Relaxed structures: Im-3m Li(100) on Immm Ti3B4(001)

4 cells of Li(100) on 5 of Ti3B4(001), with [010] along [2-10]; the film is strained by +4.7% and −2.4% in the plane and −1.4% along its normal. The learned potential PET-MAD placed the film on the substrate, for up to three pairs of terminations. DFT then relaxed up to 6 Å on each side of the interface, with the rest of the substrate held and the rest of the film rigid, and the same atoms of each slab alone.

The interface (B40Li28Ti30), relaxed in r2SCAN+rVV10:
98
Lattice="-6.0667 3.254 0 -3.0333 -6.5081 0 0 0 38.4" pbc="T T F"
Ti -6.069 -4.878 7.473
Ti -3.035 -4.878 7.473
Ti -6.069 -1.624 7.473
Ti -3.035 -1.624 7.473
Ti -6.069 1.63 7.473
B -7.585 -3.253 8.13
B -4.552 -3.253 8.13
B -1.519 -3.253 8.13
B -4.552 0.001 8.13
B -1.519 0.001 8.13
B -6.069 -3.254 9.062
B -3.036 -3.254 9.062
B -6.069 0 9.062
B -3.036 0 9.062
B -0.002 0 9.062
Ti -4.552 -4.881 9.932
Ti -7.585 -1.627 9.932
Ti -4.552 -1.627 9.932
Ti -1.518 -1.627 9.932
Ti -4.552 1.627 9.932
B -6.068 -3.254 10.831
B -3.035 -3.254 10.831
B -6.068 0 10.831
B -3.035 0.001 10.831
B -0.001 0.001 10.831
B -7.585 -3.253 11.745
B -4.551 -3.253 11.745
B -1.518 -3.253 11.745
B -4.551 0.001 11.745
B -1.518 0.001 11.745
Ti -3.033 -4.881 12.461
Ti -6.067 -1.627 12.461
Ti -3.033 -1.627 12.461
Ti -6.067 1.627 12.461
Ti -3.033 1.627 12.461
Ti -7.583 -3.254 14.236
Ti -4.55 -3.254 14.236
Ti -1.517 -3.254 14.236
Ti -4.55 0 14.236
Ti -1.517 0 14.236
B -3.034 -4.881 14.958
B -6.067 -1.627 14.958
B -3.034 -1.627 14.957
B -6.067 1.627 14.958
B -3.033 1.627 14.957
B -4.551 -4.882 15.877
B -7.583 -1.628 15.876
B -4.55 -1.627 15.877
B -1.518 -1.628 15.876
B -4.549 1.627 15.876
Ti -6.066 -3.254 16.768
Ti -3.035 -3.256 16.767
Ti -6.067 0.001 16.763
Ti -3.034 -0.001 16.767
Ti 0 -0.001 16.762
B -4.551 -4.883 17.649
B -7.583 -1.628 17.648
B -1.518 -1.629 17.647
B -4.548 1.627 17.647
B -4.55 -1.627 17.65
B -3.036 -4.886 18.543
B -6.064 -1.624 18.545
B -6.066 1.626 18.538
B -3.036 -1.628 18.552
B -3.032 1.626 18.552
Ti -4.549 -3.256 19.261
Ti -7.586 -3.249 19.258
Ti -7.582 -0.005 19.256
Ti -4.558 0.007 19.257
Ti -1.508 -0.011 19.257
Li -3.063 -1.599 21.097
Li -6.061 1.614 21.109
Li -3.012 1.602 21.061
Li -3.057 -4.885 21.151
Li -6.042 -1.627 21.196
Li -1.615 -3.131 22.619
Li -7.513 -3.487 22.689
Li -1.546 0.167 22.916
Li -4.436 -0.121 23.145
Li -4.612 -3.258 23.459
Li -7.936 -1.676 24.497
Li -6.33 1.582 24.475
Li -4.104 -5.741 25.897
Li -7.137 -4.114 25.897
Li -2.587 -2.487 25.897
Li -5.621 -0.86 25.897
Li -4.864 -3.299 27.559
Li -7.897 -1.672 27.559
Li -3.347 -0.045 27.559
Li -6.38 1.582 27.559
Li -4.104 -5.735 29.201
Li -7.137 -4.108 29.201
Li -2.587 -2.481 29.201
Li -5.62 -0.854 29.201
Li -4.864 -3.293 31.024
Li -7.897 -1.666 31.024
Li -3.347 -0.039 31.024
Li -6.381 1.588 31.024

The strained slab of Im-3m Li(100) alone (Li28), relaxed in r2SCAN+rVV10:
28
Lattice="-6.0667 3.254 0 -3.0333 -6.5081 0 0 0 24" pbc="T T F"
Li -4.866 -3.32 6.452
Li -7.901 -1.693 6.451
Li -3.35 -0.065 6.451
Li -6.384 1.561 6.45
Li -4.108 -5.762 8.345
Li -7.143 -4.134 8.346
Li -2.591 -2.507 8.345
Li -5.625 -0.88 8.346
Li -4.866 -3.322 10.125
Li -7.9 -1.694 10.126
Li -3.349 -0.068 10.126
Li -6.383 1.559 10.126
Li -4.108 -5.764 11.996
Li -7.141 -4.137 11.996
Li -2.591 -2.51 11.996
Li -5.624 -0.883 11.996
Li -4.867 -3.322 13.658
Li -7.901 -1.695 13.658
Li -3.351 -0.068 13.658
Li -6.384 1.559 13.658
Li -4.108 -5.758 15.3
Li -7.141 -4.131 15.3
Li -2.591 -2.504 15.3
Li -5.624 -0.877 15.3
Li -4.868 -3.316 17.123
Li -7.901 -1.689 17.123
Li -3.351 -0.062 17.123
Li -6.384 1.565 17.123
